Relaxed crystal structures

NbCl4 (C2/m), relaxed in PBE:
{"group": "C2/m", "cell": {"a": 13.578, "b": 6.881, "c": 8.836, "beta": 129.92}, "sites": [["Nb", "4g", 0, 0.2201, 0], ["Cl", "4i", 0.1841, 0, 0.1746], ["Cl", "4i", 0.3398, 0, 0.848], ["Cl", "8j", 0.0071, 0.2444, 0.2681]]}

CsNbCl6 (C2/c), relaxed in PBE:
{"group": "C2/c", "cell": {"a": 12.657, "b": 6.755, "c": 12.844, "beta": 102.46}, "sites": [["Cs", "4e", 0, 0.386, 0.25], ["Nb", "4c", 0.25, 0.25, 0], ["Cl", "8f", 0.4134, 0.3805, 0.1043], ["Cl", "8f", 0.1544, 0.5354, 0.0364], ["Cl", "8f", 0.2142, 1.0915, 0.1541]]}

TlNbCl6 (C2/c), relaxed in PBE:
{"group": "C2/c", "cell": {"a": 11.374, "b": 8.59, "c": 10.942, "beta": 89.49}, "sites": [["Tl", "4e", 0, 0.5168, 0.25], ["Nb", "4c", 0.25, 0.25, 0], ["Cl", "8f", 0.4248, 0.335, 0.0945], ["Cl", "8f", 0.1766, 0.5117, 0.0004], ["Cl", "8f", 0.1638, 0.2063, 0.1953]]}

CsNbCl6 (Fm-3m), relaxed in PBE:
{"group": "Fm-3m", "cell": {"a": 11.834}, "sites": [["Nb", "4a", 0, 0, 0], ["Cs", "4b", 0.5, 0.5, 0.5], ["Cl", "24e", 0.2006, 0, 0]]}

CsNbCl6 (F-43m), relaxed in PBE:
{"group": "F-43m", "cell": {"a": 10.682}, "sites": [["Nb", "4a", 0, 0, 0], ["Cs", "4c", 0.25, 0.25, 0.25], ["Cl", "24f", 0.2226, 0, 0]]}

CsNbCl6 (P-31c), relaxed in PBE:
{"group": "P-31c", "cell": {"a": 8.447, "c": 10.745}, "sites": [["Cs", "2c", "1/3", "2/3", 0.25], ["Nb", "2d", "2/3", "1/3", 0.25], ["Cl", "12i", 0.4347, 0.1062, 0.122]]}

CsNbCl6 (P6322), relaxed in PBE:
{"group": "P6_322", "cell": {"a": 8.335, "c": 12.686}, "sites": [["Cs", "2c", "1/3", "2/3", 0.25], ["Nb", "2d", "2/3", "1/3", 0.25], ["Cl", "12i", 0.4343, 0.1008, 0.1413]]}

CsNbCl6 (P63mc), relaxed in PBE:
{"group": "P6_3mc", "cell": {"a": 7.534, "c": 12.443}, "sites": [["Cs", "2b", "1/3", "2/3", 0], ["Nb", "2b", "1/3", "2/3", 0.3734], ["Cl", "6c", 0.1845, 0.8155, 0.4839], ["Cl", "6c", 0.4821, 0.5179, 0.2633]]}

CsNbCl6 (R-3), relaxed in PBE:
{"group": "R-3", "cell": {"a": 7.134, "c": 19.54}, "sites": [["Nb", "3a", 0, 0, 0], ["Cs", "3b", 0, 0, 0.5], ["Cl", "18f", 0.3078, 0.0977, 0.07]]}

NbSe2Cl2 (C2/m), relaxed in PBE:
{"group": "C2/m", "cell": {"a": 6.43, "b": 11.515, "c": 8.688, "beta": 114.01}, "sites": [["Nb", "4g", 0, 0.1297, 0], ["Se", "4i", 0.3684, 0, 0.1175], ["Se", "4i", 0.1552, 0, 0.2753], ["Cl", "8j", 0.2926, 0.2893, 0.1804]]}

RbNbCl6 (C2/c), relaxed in PBE:
{"group": "C2/c", "cell": {"a": 10.319, "b": 9.694, "c": 11.325, "beta": 90.84}, "sites": [["Rb", "4e", 0, 0.5244, 0.25], ["Nb", "4c", 0.25, 0.25, 0], ["Cl", "8f", 0.4674, 0.3014, 0.0508], ["Cl", "8f", 0.1985, 0.4904, 0.003], ["Cl", "8f", 0.2001, 0.2319, 0.2042]]}
